Relaxed structures from a DFT study of Bi on Al's site in InAl7N8 (Cm)

They can include metastable forms and reference structures, such as a clean host or a free molecule. Learned potentials proposed many of the starting structures, and made any amorphous part.

A periodic cell (Al27BiIn4N32, charge +2), relaxed in r2SCAN:
64
Lattice="-5.0701 6.3149 5.4776 5.0701 6.3149 -5.4776 -5.1002 6.3149 -5.4806" pbc="T T T"
Al 0.044 10.972 -8.241
N -0.747 9.491 -7.44
Al -2.62 9.387 -7.293
Bi -2.518 12.63 -7.305
N -0.386 12.63 -7.277
N -3.171 9.477 -5.458
In -0.008 9.48 -5.488
N 2.097 9.494 -5.486
N -3.171 15.784 -5.458
Al -0.04 6.315 -5.45
N 1.916 6.315 -5.444
Al -5.122 9.467 -5.446
Al -5.122 15.793 -5.446
N -3.083 12.631 -5.281
Al -2.546 7.884 -4.55
Al 2.549 7.92 -4.612
N -0.681 7.787 -4.493
N -5.756 7.992 -4.463
Al -2.55 10.993 -4.456
N -0.68 11.168 -4.47
Al -2.55 14.268 -4.456
N -5.756 17.268 -4.463
N -5.762 10.906 -4.445
N -5.762 14.354 -4.446
N 1.818 4.601 -2.811
Al -5.026 7.974 -2.763
N 1.818 8.031 -2.81
N -3.142 4.718 -2.727
Al -0.117 4.716 -2.745
N -3.142 7.913 -2.728
Al -0.117 7.915 -2.745
Al -5.113 11.034 -2.709
N -3.203 11.023 -2.685
Al -0.032 11.078 -2.717
Al -5.113 14.227 -2.709
N -3.203 14.238 -2.685
N -0.674 6.315 -1.965
N -5.817 9.455 -1.962
N -0.739 12.63 -1.965
N -0.593 3.142 -1.808
Al -2.501 3.156 -1.82
Al -2.586 6.316 -1.836
Al -2.501 9.474 -1.82
N -0.593 9.489 -1.808
Al -7.69 9.559 -1.815
Al -7.589 12.631 -1.835
N -5.671 12.63 -1.82
Al -2.618 12.63 -1.826
N -3.098 6.315 0.031
In -0.119 6.316 0.047
In -5.078 9.466 -0.011
N -2.973 9.452 -0.008
N -8.051 12.63 -0.01
Al -5.011 6.316 0.124
Al -2.521 11.025 0.865
Al -7.616 11.063 0.928
Al -2.531 4.72 0.97
N -5.75 7.778 1.007
Al -2.531 7.911 0.97
N -5.75 11.159 0.985
N -3.189 4.776 2.759
Al -5.102 7.868 2.76
N -3.19 7.856 2.759
In -5.052 6.315 5.453

A periodic cell (Al27BiIn4N32), relaxed in r2SCAN:
64
Lattice="-5.0701 6.3149 5.4776 5.0701 6.3149 -5.4776 -5.1002 6.3149 -5.4806" pbc="T T T"
Al 0.081 10.994 -8.223
N -0.746 9.498 -7.449
Bi -2.438 12.63 -7.389
Al -2.644 9.414 -7.329
N -0.047 12.629 -7.252
Al -2.644 15.847 -7.329
Al -0.028 6.316 -5.458
N -3.172 9.483 -5.474
In 0.001 9.49 -5.495
N 2.107 9.52 -5.51
N -3.173 15.777 -5.474
N 1.924 6.315 -5.445
Al -5.122 9.465 -5.447
Al -5.122 15.795 -5.447
N -3.091 12.629 -5.261
Al -2.548 7.895 -4.577
Al 2.518 7.951 -4.58
N -0.695 7.785 -4.532
N -5.74 10.915 -4.455
Al -2.561 11.025 -4.471
N -0.672 11.175 -4.469
Al -2.561 14.234 -4.472
N -5.741 14.345 -4.455
N -5.766 7.999 -4.445
N -5.766 17.261 -4.445
N 1.725 4.483 -2.883
N 1.723 8.152 -2.884
N -3.101 4.665 -2.773
Al -0.13 4.706 -2.767
Al -0.13 7.924 -2.768
N -3.101 7.966 -2.772
Al -4.989 7.95 -2.745
Al -5.106 11.029 -2.717
N -3.2 11.025 -2.68
Al -0.018 11.076 -2.721
Al -5.106 14.23 -2.717
N -3.2 14.235 -2.681
N -0.746 6.315 -2.002
N -5.817 9.447 -1.972
N -0.735 12.63 -1.968
Al -2.49 3.146 -1.832
N -0.602 3.121 -1.8
Al -2.718 6.315 -1.841
Al -2.49 9.484 -1.831
N -0.602 9.51 -1.8
Al -7.587 12.63 -1.829
N -5.667 12.63 -1.825
Al -2.616 12.63 -1.827
In -0.092 6.316 -0.017
N -2.964 9.426 -0.031
In -5.071 9.454 -0.016
N -8.08 12.63 -0.013
In -0.019 12.63 -0.008
Al -4.963 6.315 0.107
N -3.039 6.315 0.088
Al -7.618 11.05 0.9
Al -2.551 10.995 0.897
N -5.764 11.161 0.946
Al -2.506 4.726 0.979
N -5.742 7.771 1.009
Al -2.506 7.905 0.979
N -3.177 4.794 2.766
N -3.176 7.836 2.767
Al -5.088 7.87 2.756

A periodic cell (Al27BiIn4N32, charge -2), relaxed in r2SCAN:
64
Lattice="-5.0701 6.3149 5.4776 5.0701 6.3149 -5.4776 -5.1002 6.3149 -5.4806" pbc="T T T"
Al 0.009 11.024 -8.198
N -0.762 9.484 -7.439
Bi -2.847 12.63 -7.356
Al -2.649 9.416 -7.334
Al -2.649 15.843 -7.334
N -3.028 6.315 -5.479
In 5.037 6.315 -5.472
N -3.175 9.5 -5.472
In 0.012 9.479 -5.485
N 2.111 9.55 -5.515
N -3.175 15.76 -5.472
Al -0.041 6.315 -5.45
N 1.914 6.315 -5.44
Al -5.124 9.492 -5.439
Al -5.124 15.768 -5.439
N -3.019 12.63 -4.963
Al -2.568 7.902 -4.564
Al 2.524 7.969 -4.586
N -0.716 7.783 -4.534
N -5.769 8.014 -4.46
N -5.739 10.944 -4.457
N -5.739 14.315 -4.458
N -5.769 17.246 -4.46
Al -2.534 11.014 -4.404
N -0.646 11.139 -4.433
Al -2.534 14.245 -4.405
N 1.68 4.355 -2.981
N 1.68 8.275 -2.981
N -3.168 4.618 -2.804
N -3.168 8.012 -2.804
Al -0.151 4.752 -2.743
Al -5.061 7.921 -2.721
Al -0.151 7.878 -2.743
Al -5.1 11.029 -2.722
Al -0.003 11.059 -2.697
Al -5.1 14.23 -2.722
N -3.204 10.997 -2.616
N -3.204 14.263 -2.617
N -0.997 6.315 -2.032
N -5.832 9.461 -1.961
N -0.733 12.63 -1.958
N -0.612 3.135 -1.787
Al -2.502 3.18 -1.823
N -4.974 6.315 -1.756
Al -2.914 6.315 -1.831
Al -2.502 9.45 -1.822
N -0.612 9.494 -1.787
Al -7.584 12.63 -1.809
N -5.667 12.63 -1.818
Al -2.624 12.63 -1.831
In -0.005 6.314 -0.107
N -2.959 9.394 -0.037
In -5.058 9.466 -0.007
Al -5.02 6.315 0.111
N -3.092 6.315 0.151
Al -7.638 11.043 0.913
Al -2.546 10.976 0.892
N -5.786 11.162 0.944
Al -2.506 4.753 0.986
N -5.716 7.805 1.045
Al -2.506 7.877 0.986
N -3.168 4.808 2.794
N -3.168 7.822 2.794
Al -5.073 7.885 2.781

A periodic cell (Al27BiIn4N32, charge -4), relaxed in r2SCAN:
64
Lattice="-5.0701 6.3149 5.4776 5.0701 6.3149 -5.4776 -5.1002 6.3149 -5.4806" pbc="T T T"
Al -0.045 11.029 -8.145
N -0.694 9.402 -7.436
Al -2.613 9.483 -7.31
Bi -2.673 12.204 -7.34
Al -2.65 15.816 -7.33
In 5.026 6.312 -5.457
In 0.042 9.463 -5.467
N 2.139 9.539 -5.504
N -3.169 15.781 -5.452
Al -0.029 6.307 -5.447
N -3.198 9.406 -5.423
Al -5.12 9.475 -5.423
Al -5.117 15.752 -5.438
N -3.033 12.698 -4.879
Al -2.568 7.869 -4.552
N -0.723 7.767 -4.542
Al 2.502 7.934 -4.502
Al -2.527 11.026 -4.513
N -5.713 14.285 -4.47
N -5.755 17.226 -4.458
N -5.78 8.001 -4.435
N -5.73 10.933 -4.442
N -0.624 11.141 -4.429
Al -2.504 14.285 -4.398
N 1.579 4.114 -3.203
N 1.604 8.412 -3.011
N -3.178 4.638 -2.773
Al -0.113 7.91 -2.759
N -3.162 7.994 -2.804
Al -0.096 4.762 -2.722
Al -5.061 7.92 -2.7
Al -5.076 11.009 -2.717
N -3.181 10.988 -2.655
Al 0.033 11.046 -2.696
Al -5.056 14.195 -2.736
N -3.168 14.283 -2.603
N -0.954 6.358 -2.022
N -0.704 12.635 -1.96
Al -2.484 9.446 -1.868
N -5.813 9.458 -1.928
Al -2.599 12.627 -1.873
N -0.612 3.136 -1.763
Al -2.492 3.191 -1.802
Al -2.889 6.33 -1.809
N -0.615 9.518 -1.773
Al -7.558 12.633 -1.788
N -5.637 12.606 -1.814
N -4.935 6.35 -1.72
In 0.078 6.271 -0.136
N -2.916 9.35 -0.104
In -5.004 9.502 0.038
N -8.105 12.611 0.011
N -3.151 12.617 0.001
Al -4.993 6.324 0.134
N -3.067 6.304 0.177
Al -2.535 10.956 0.847
Al -7.65 11.047 0.94
Al -2.492 4.733 1.014
Al -2.478 7.878 1.003
N -5.811 11.182 0.961
N -5.68 7.825 1.062
N -3.136 4.833 2.822
N -3.125 7.81 2.823
Al -5.024 7.911 2.797

A periodic cell (Al27BiIn4N32, charge -3, atomic moments summing to 0.7 μB), relaxed in r2SCAN:
64
Lattice="-5.0701 6.3149 5.4776 5.0701 6.3149 -5.4776 -5.1002 6.3149 -5.4806" pbc="T T T"
Al 0.008 10.995 -8.187
N -0.749 9.466 -7.406
Bi -2.769 13.006 -7.42
Al -2.644 9.435 -7.305
Al -2.64 15.834 -7.341
N 2.139 9.581 -5.584
N -3.037 6.312 -5.469
N 1.908 6.324 -5.461
In 5.026 6.301 -5.461
N -3.19 15.788 -5.46
Al -0.042 6.309 -5.447
In 0.048 9.435 -5.442
Al -5.124 9.491 -5.444
N -3.178 9.468 -5.446
Al -5.132 15.767 -5.43
N -3.043 12.56 -4.977
Al 2.532 7.993 -4.628
N -0.746 7.749 -4.513
Al -2.589 7.883 -4.532
N -5.762 8.018 -4.47
N -5.735 10.951 -4.466
Al -2.545 14.204 -4.472
Al -2.529 10.976 -4.406
N -0.637 11.108 -4.418
N -5.745 14.313 -4.445
N -5.784 17.239 -4.442
N 1.586 8.518 -3.167
N 1.683 4.366 -2.908
N -3.172 4.613 -2.82
N -3.194 7.983 -2.765
Al -0.126 4.734 -2.746
Al -5.116 7.889 -2.694
Al -0.124 7.862 -2.723
Al -5.087 11.039 -2.732
Al 0.015 11.03 -2.685
Al -5.094 14.229 -2.715
N -3.195 14.244 -2.656
N -3.196 10.979 -2.612
N -0.988 6.267 -2.012
N -5.81 9.492 -1.968
N -0.727 12.613 -1.956
Al -2.492 3.17 -1.873
N -0.609 3.114 -1.797
Al -2.915 6.285 -1.814
Al -2.518 9.437 -1.792
N -0.634 9.483 -1.762
Al -7.58 12.642 -1.795
N -5.661 12.633 -1.815
Al -2.618 12.617 -1.846
N -4.984 6.26 -1.735
In 0.02 6.332 -0.122
In -5.071 9.448 -0.01
N -2.971 9.415 0.001
Al -5.025 6.286 0.122
N -3.095 6.322 0.164
Al -7.637 11.044 0.912
N -5.781 11.151 0.945
Al -2.502 4.748 0.989
N -5.722 7.78 1.045
Al -2.512 7.887 1.007
Al -2.568 11.008 0.964
N -3.152 4.839 2.809
N -3.163 7.828 2.812
Al -5.067 7.871 2.781

A periodic cell (Al27BiIn4N32, charge -1, atomic moments summing to 0.7 μB), relaxed in r2SCAN:
64
Lattice="-5.0701 6.3149 5.4776 5.0701 6.3149 -5.4776 -5.1002 6.3149 -5.4806" pbc="T T T"
Al 0.035 11.014 -8.204
N -0.767 9.494 -7.441
Bi -2.658 12.63 -7.41
Al -2.66 9.415 -7.325
Al -2.66 15.845 -7.325
N -3.03 6.315 -5.479
Al -0.048 6.315 -5.453
In 5.035 6.315 -5.47
N -3.184 9.494 -5.466
In -0.003 9.487 -5.487
N 2.099 9.537 -5.503
N -3.185 15.765 -5.466
N 1.906 6.315 -5.439
Al -5.133 9.483 -5.438
Al -5.133 15.776 -5.438
N -3.045 12.63 -5.068
Al -2.57 7.899 -4.567
Al 2.515 7.959 -4.579
N -0.718 7.786 -4.534
N -5.772 8.011 -4.451
N -5.747 10.937 -4.455
N -5.747 14.322 -4.455
N -5.772 17.249 -4.451
Al -2.55 11.017 -4.422
N -0.662 11.152 -4.438
Al -2.55 14.242 -4.422
N 1.68 4.414 -2.936
N 1.68 8.215 -2.936
N -3.14 4.645 -2.781
Al -0.162 4.718 -2.761
Al -0.162 7.911 -2.76
N -3.14 7.985 -2.781
Al -5.035 7.93 -2.727
Al -5.112 11.027 -2.717
Al -0.017 11.068 -2.699
Al -5.112 14.233 -2.717
N -3.21 11.006 -2.635
N -3.21 14.254 -2.635
N -0.859 6.315 -2.006
N -5.837 9.451 -1.964
N -0.742 12.63 -1.954
N -0.618 3.128 -1.788
Al -2.507 3.166 -1.817
N -5.047 6.315 -1.75
Al -2.841 6.315 -1.821
Al -2.507 9.464 -1.817
N -0.618 9.502 -1.788
Al -7.594 12.63 -1.813
N -5.676 12.63 -1.821
Al -2.629 12.63 -1.822
In -0.016 6.314 -0.06
N -2.971 9.408 -0.026
In -5.074 9.458 -0.01
Al -5.005 6.315 0.12
N -3.079 6.315 0.128
Al -7.641 11.046 0.91
Al -2.555 10.986 0.899
N -5.789 11.159 0.943
Al -2.512 4.744 0.985
N -5.732 7.793 1.04
Al -2.512 7.886 0.986
N -3.178 4.801 2.786
N -3.178 7.829 2.786
Al -5.087 7.877 2.778

A periodic cell (Al27BiIn4N32, charge +1, atomic moments summing to 0.7 μB), relaxed in r2SCAN:
64
Lattice="-5.0701 6.3149 5.4776 5.0701 6.3149 -5.4776 -5.1002 6.3149 -5.4806" pbc="T T T"
Al 0.058 10.986 -8.235
N -0.743 9.492 -7.451
Al -2.627 9.392 -7.315
Bi -2.496 12.63 -7.342
N -0.268 12.63 -7.27
Al -0.031 6.315 -5.457
Al -5.12 9.467 -5.452
N -3.168 9.478 -5.469
In -0.003 9.483 -5.499
N 2.103 9.508 -5.506
Al -5.119 15.793 -5.452
N -3.168 15.782 -5.469
N 1.923 6.315 -5.449
N -3.083 12.63 -5.249
Al -2.547 7.887 -4.565
Al 2.539 7.938 -4.604
N -0.686 7.786 -4.514
N -5.757 7.997 -4.461
N -5.753 10.912 -4.456
Al -2.551 11.008 -4.464
N -0.672 11.168 -4.474
N -5.753 14.349 -4.456
Al -2.551 14.252 -4.464
N -5.757 17.263 -4.46
N 1.777 4.518 -2.861
N 1.777 8.113 -2.861
Al -0.111 4.705 -2.763
Al -0.111 7.925 -2.763
Al -5.012 7.959 -2.758
N -3.124 4.705 -2.748
N -3.124 7.925 -2.748
Al -5.107 11.032 -2.719
N -3.199 11.019 -2.685
Al -0.023 11.078 -2.724
Al -5.107 14.228 -2.719
N -3.199 14.241 -2.685
N -0.682 6.315 -1.986
N -5.813 9.453 -1.973
N -0.736 12.63 -1.97
N -0.596 3.132 -1.81
Al -2.495 3.156 -1.832
Al -2.603 6.315 -1.845
Al -2.495 9.474 -1.832
N -0.596 9.498 -1.81
Al -7.696 9.553 -1.838
Al -7.584 12.63 -1.837
N -5.665 12.63 -1.826
Al -2.616 12.63 -1.831
N -3.075 6.315 0.037
In -0.092 6.316 0.019
N -2.966 9.437 -0.028
In -5.072 9.462 -0.022
N -8.062 12.63 -0.016
Al -4.995 6.315 0.106
Al -2.531 11.007 0.873
Al -7.617 11.058 0.912
Al -2.521 4.725 0.964
N -5.741 7.777 1.004
Al -2.521 7.905 0.964
N -5.756 11.159 0.963
N -3.182 4.79 2.755
N -3.181 7.841 2.755
Al -5.093 7.867 2.754
In -5.068 6.315 5.458

A periodic cell (Al27BiIn4N32, charge +2), relaxed in r2SCAN:
64
Lattice="-5.0701 6.3149 5.4776 5.0701 6.3149 -5.4776 -5.1002 6.3149 -5.4806" pbc="T T T"
Al -0.039 11.036 -8.2
Al -2.619 9.499 -7.391
N -0.742 9.467 -7.438
Al -2.519 12.622 -7.292
N -0.609 12.611 -7.277
Al -2.626 15.797 -7.292
N 1.967 6.314 -5.459
In 0.085 9.536 -5.535
N 2.177 9.467 -5.476
N -3.249 9.634 -5.546
In -5.095 12.638 -5.482
N -2.988 12.652 -5.475
N -3.182 15.77 -5.45
Al -0.048 12.631 -5.427
Al -5.122 15.772 -5.424
N -0.465 7.788 -4.477
Bi -2.573 7.9 -4.51
Al 2.564 7.893 -4.515
N -5.69 8 -4.465
N -5.763 10.961 -4.456
Al -2.542 11.136 -4.504
N -0.678 11.14 -4.471
Al -2.555 14.211 -4.524
N -5.773 14.312 -4.463
N -5.766 17.231 -4.45
N -3.193 4.722 -2.708
Al -0.032 4.769 -2.734
N 1.877 4.776 -2.72
Al -5.202 7.906 -2.67
Al 0.049 7.882 -2.657
N 1.939 7.877 -2.709
Al -5.104 11.03 -2.723
N -3.188 11.023 -2.713
Al -0.02 11.061 -2.733
Al -5.109 14.223 -2.731
N -3.2 14.228 -2.721
N -3.258 7.916 -2.501
N -0.735 6.334 -1.97
N -0.733 12.628 -2.006
N -5.822 9.492 -1.949
Al -7.576 12.607 -1.909
Al -2.61 12.642 -1.853
Al -2.498 3.143 -1.849
N -0.591 3.166 -1.845
N -0.581 9.471 -1.808
N -5.664 12.63 -1.811
Al -2.602 6.251 -1.742
Al -2.484 9.539 -1.741
N -8.136 12.471 -0.089
Al -0.137 3.193 0.006
In -5.088 9.474 0.003
N -2.981 9.48 0.048
Al -5.024 12.575 -0.007
In -0.106 12.583 -0.042
N -3.17 6.301 0.063
Al -2.528 4.734 0.971
N -5.749 7.785 1.01
Al -2.543 7.891 0.963
Al -7.621 10.971 0.973
Al -2.536 11.05 0.973
N -5.758 11.188 1.001
Al -5.092 7.88 2.744
N -3.186 4.74 2.758
N -3.176 7.875 2.778

A periodic cell (Al27BiIn4N32), relaxed in r2SCAN:
64
Lattice="-5.0701 6.3149 5.4776 5.0701 6.3149 -5.4776 -5.1002 6.3149 -5.4806" pbc="T T T"
Al -0.036 11.024 -8.195
Al -2.655 9.531 -7.373
N -0.756 9.457 -7.443
Al -2.521 12.609 -7.278
N -0.626 12.578 -7.263
Al -2.626 15.789 -7.268
N -3.347 9.803 -5.657
In 0.062 9.495 -5.526
N 2.169 9.46 -5.483
In -5.088 12.609 -5.476
N -2.987 12.684 -5.46
Al -0.044 12.607 -5.422
N -3.182 15.75 -5.429
Al -5.12 15.764 -5.421
N -0.272 7.734 -4.474
Al 2.531 7.876 -4.512
N -5.713 8.012 -4.45
Bi -2.534 7.953 -4.477
Al -2.577 11.112 -4.547
N -0.697 11.122 -4.47
Al -2.547 14.212 -4.51
N -5.767 14.297 -4.46
N -5.734 17.24 -4.456
N -5.786 10.954 -4.435
N 1.88 4.805 -2.766
N -3.192 4.714 -2.698
Al -0.03 4.76 -2.738
Al 0.078 7.854 -2.67
N 1.973 7.869 -2.671
Al -5.1 11.014 -2.718
N -3.182 11 -2.715
Al -0.034 11.036 -2.729
Al -5.115 14.209 -2.723
N -3.201 14.213 -2.711
Al -5.187 7.895 -2.643
N -3.341 7.891 -2.31
N -0.742 6.319 -1.959
N -0.715 12.614 -1.995
N -0.614 3.149 -1.865
N -5.831 9.494 -1.93
Al -7.583 12.579 -1.886
Al -2.589 12.614 -1.858
Al -2.506 3.139 -1.844
N -0.583 9.442 -1.803
N -5.656 12.613 -1.815
Al -2.629 6.27 -1.716
Al -2.507 9.476 -1.727
N -8.109 12.407 -0.115
Al -0.108 3.21 -0.003
In -5.048 9.447 0.001
Al -4.993 12.558 0
N -3.058 12.594 -0.012
In -0.041 12.614 -0.024
N -3.168 6.263 0.11
N -2.947 9.483 0.089
Al -2.54 4.703 0.988
N -5.739 7.768 1.013
Al -2.539 7.874 0.978
Al -7.619 10.979 0.963
Al -2.499 11.059 0.965
N -5.745 11.155 0.995
Al -5.086 7.868 2.75
N -3.203 4.705 2.756
N -3.173 7.869 2.787

A periodic cell (Al27BiIn4N32, charge -2), relaxed in r2SCAN:
64
Lattice="-5.0701 6.3149 5.4776 5.0701 6.3149 -5.4776 -5.1002 6.3149 -5.4806" pbc="T T T"
Al -0.037 11.045 -8.2
N -0.775 9.476 -7.457
Al -2.674 9.554 -7.382
Al -2.525 12.632 -7.258
N -0.631 12.59 -7.263
Al -2.632 15.814 -7.251
N -3.417 9.905 -5.7
In -0.11 9.44 -5.472
N 2.049 9.53 -5.549
In -5.09 12.612 -5.481
In -5.09 6.408 -5.443
Al -0.039 12.619 -5.433
N -2.994 12.685 -5.437
N -3.183 15.727 -5.407
Al -5.108 15.794 -5.422
N 0.201 7.704 -4.461
Al 2.201 7.87 -4.515
Bi -2.781 7.989 -4.539
N -5.819 10.967 -4.45
Al -2.579 11.109 -4.55
N -0.706 11.164 -4.464
Al -2.546 14.212 -4.51
N -5.761 14.313 -4.467
N -5.718 17.273 -4.462
N -6.034 8.044 -4.433
N 1.88 4.83 -2.777
N -3.196 4.747 -2.727
Al -0.034 4.775 -2.738
Al -5.245 7.92 -2.707
Al 0.072 7.87 -2.666
Al -5.11 11.03 -2.739
N -3.191 11.005 -2.738
Al -0.029 11.057 -2.724
Al -5.112 14.224 -2.726
N -3.199 14.219 -2.717
N 1.956 7.884 -2.531
N -3.384 7.944 -2.259
N -0.761 6.33 -1.954
N -0.698 12.629 -1.973
N -0.642 3.159 -1.872
N -5.836 9.528 -1.923
Al -7.578 12.55 -1.926
N -5.65 12.63 -1.852
Al -2.571 12.607 -1.862
Al -2.544 3.167 -1.845
N -0.588 9.469 -1.796
Al -2.649 6.313 -1.74
Al -2.504 9.486 -1.742
N -8.057 12.23 -0.245
N -3.065 12.491 -0.088
Al -0.182 3.167 0.019
In -5.026 9.454 -0.012
Al -4.992 12.546 -0.014
N -3.173 6.295 0.096
N -2.931 9.488 0.092
Al -2.581 4.694 0.936
Al -7.602 10.971 0.935
Al -2.479 11.073 0.944
N -5.735 7.78 1.007
Al -2.533 7.888 0.971
N -5.73 11.142 1.003
N -3.214 4.688 2.694
Al -5.097 7.876 2.755
N -3.178 7.88 2.775

A periodic cell (Al27BiIn4N32, charge -4), relaxed in r2SCAN:
64
Lattice="-5.0701 6.3149 5.4776 5.0701 6.3149 -5.4776 -5.1002 6.3149 -5.4806" pbc="T T T"
Al -0.017 11.074 -8.232
N -0.721 9.511 -7.544
Al -2.64 9.506 -7.31
N -0.659 12.57 -7.265
Al -2.534 12.624 -7.246
Al -2.652 15.849 -7.215
N -3.522 10.161 -5.752
In -4.997 6.466 -5.46
In -0.147 9.412 -5.512
N 2.039 9.518 -5.529
In -5.059 12.562 -5.485
N -2.971 12.745 -5.422
N -3.196 15.717 -5.38
Al -5.119 15.807 -5.429
Bi -2.682 8.116 -4.894
Al 2.211 7.868 -4.497
Al -2.574 11.15 -4.539
N -0.69 11.176 -4.477
Al -2.523 14.237 -4.498
N -5.741 14.297 -4.496
N -5.681 17.322 -4.497
N 0.224 7.677 -4.447
N -6.008 8.045 -4.399
N -5.849 10.962 -4.429
N 1.907 4.821 -2.788
Al -5.095 14.235 -2.753
N -3.177 4.748 -2.714
Al 0.001 4.762 -2.732
Al -5.259 7.936 -2.663
Al 0.056 7.869 -2.671
Al -5.118 11.039 -2.737
N -3.195 11.038 -2.731
Al -0.027 11.065 -2.733
N -3.18 14.226 -2.709
N 1.954 7.901 -2.511
N -3.53 7.938 -2.063
N -0.76 6.324 -1.956
N -0.691 12.639 -1.98
N -0.65 3.153 -1.869
N -5.874 9.568 -1.909
Al -7.571 12.61 -1.895
N -5.634 12.646 -1.864
Al -2.544 3.171 -1.822
Al -2.665 6.35 -1.761
Al -2.52 9.448 -1.818
N -0.586 9.472 -1.813
Al -2.559 12.616 -1.848
N -8.026 12.118 -0.247
In -4.943 9.419 -0.057
N -3.053 12.504 -0.082
Al -0.153 3.168 0.034
Al -5.084 6.32 0.021
Al -4.988 12.533 -0.014
N -3.154 6.266 0.102
N -2.853 9.522 0.075
Al -2.515 7.888 0.926
Al -2.441 11.091 0.944
Al -2.595 4.689 0.955
N -5.719 7.793 1.001
Al -7.565 10.942 0.967
N -5.688 11.101 1.002
N -3.224 4.711 2.708
Al -5.079 7.885 2.747
N -3.18 7.887 2.701

A periodic cell (Al27BiIn4N32, charge -3, atomic moments summing to 0.7 μB), relaxed in r2SCAN:
64
Lattice="-5.0701 6.3149 5.4776 5.0701 6.3149 -5.4776 -5.1002 6.3149 -5.4806" pbc="T T T"
Al -0.019 11.066 -8.216
N -0.742 9.503 -7.504
Al -2.649 9.543 -7.352
Al -2.522 12.635 -7.253
N -0.636 12.589 -7.266
Al -2.634 15.836 -7.234
N -3.474 10.069 -5.738
In -5.038 6.443 -5.452
In -0.143 9.414 -5.488
N 2.041 9.526 -5.538
In -5.072 12.591 -5.48
Al -0.025 12.626 -5.444
N -2.978 12.727 -5.431
N -3.184 15.724 -5.395
Al -5.108 15.804 -5.425
Bi -2.736 8.073 -4.783
Al 2.208 7.874 -4.503
Al -2.57 11.144 -4.545
N -0.693 11.171 -4.47
Al -2.528 14.232 -4.502
N -5.746 14.309 -4.48
N -5.695 17.301 -4.48
N 0.221 7.687 -4.443
N -6.017 8.048 -4.416
N -5.835 10.97 -4.439
N 1.901 4.831 -2.789
N -3.18 4.749 -2.722
Al -0.011 4.773 -2.735
Al -5.239 7.935 -2.691
Al 0.071 7.872 -2.661
Al -5.108 11.037 -2.74
N -3.187 11.027 -2.737
Al -0.022 11.063 -2.729
Al -5.1 14.236 -2.737
N -3.186 14.226 -2.714
N 1.962 7.899 -2.516
N -3.438 7.94 -2.208
N -0.752 6.328 -1.951
N -0.688 12.637 -1.977
N -0.643 3.159 -1.869
N -5.844 9.551 -1.915
Al -7.568 12.58 -1.915
N -5.637 12.64 -1.857
Al -2.559 12.616 -1.859
Al -2.543 3.171 -1.832
Al -2.649 6.337 -1.762
Al -2.509 9.468 -1.785
N -0.583 9.475 -1.803
N -8.042 12.161 -0.252
N -3.05 12.5 -0.089
Al -0.162 3.174 0.027
In -4.988 9.448 -0.027
Al -4.983 12.545 -0.013
N -3.163 6.289 0.091
N -2.895 9.503 0.077
Al -2.59 4.696 0.94
Al -2.518 7.889 0.947
Al -2.456 11.083 0.938
N -5.719 7.789 1.004
Al -7.58 10.955 0.953
N -5.707 11.128 1.004
N -3.212 4.705 2.699
N -3.174 7.89 2.74
Al -5.084 7.885 2.752

A periodic cell (Al27BiIn4N32, charge -1, atomic moments summing to 0.7 μB), relaxed in r2SCAN:
64
Lattice="-5.0701 6.3149 5.4776 5.0701 6.3149 -5.4776 -5.1002 6.3149 -5.4806" pbc="T T T"
Al -0.038 11.026 -8.193
Al -2.661 9.528 -7.379
N -0.755 9.458 -7.432
Al -2.528 12.606 -7.27
N -0.636 12.575 -7.263
Al -2.639 15.794 -7.263
N -3.393 9.843 -5.698
In -5.042 6.326 -5.481
In 0.026 9.483 -5.487
N 2.143 9.459 -5.496
In -5.077 12.607 -5.472
Al -0.033 12.616 -5.429
N -2.98 12.662 -5.446
N -3.179 15.719 -5.419
Al -5.11 15.773 -5.415
N -0.238 7.704 -4.475
Al 2.489 7.865 -4.52
Al -2.56 11.067 -4.534
N -0.676 11.154 -4.467
Al -2.538 14.195 -4.512
N -5.759 14.3 -4.457
N -5.725 17.257 -4.456
N -5.761 8.012 -4.449
Bi -2.561 8.097 -4.38
N -5.797 10.954 -4.443
N 1.888 4.805 -2.774
N -3.192 4.716 -2.706
Al -0.023 4.756 -2.742
Al 0.071 7.858 -2.678
N 1.967 7.864 -2.66
Al -5.108 11.018 -2.724
N -3.197 11.025 -2.704
Al -0.025 11.046 -2.721
Al -5.109 14.209 -2.718
N -3.195 14.213 -2.713
Al -5.207 7.897 -2.643
N -3.384 7.897 -2.234
N -0.739 6.315 -1.951
N -0.709 12.618 -1.966
N -0.628 3.147 -1.871
N -5.843 9.502 -1.926
Al -7.581 12.561 -1.899
Al -2.517 3.141 -1.848
Al -2.491 9.478 -1.763
N -0.56 9.452 -1.787
N -5.655 12.614 -1.836
Al -2.584 12.618 -1.84
Al -2.633 6.275 -1.722
N -8.062 12.31 -0.18
Al -0.128 3.204 -0.009
In -5.024 9.442 -0.011
Al -5.023 12.547 -0.005
N -3.078 12.582 -0.016
N -3.161 6.266 0.106
N -2.926 9.492 0.075
Al -7.603 10.969 0.945
Al -2.55 4.696 0.97
N -5.728 7.772 1.01
Al -2.531 7.881 0.967
N -5.728 11.126 0.999
Al -2.489 11.068 0.952
N -3.202 4.691 2.723
Al -5.088 7.863 2.752
N -3.173 7.867 2.772
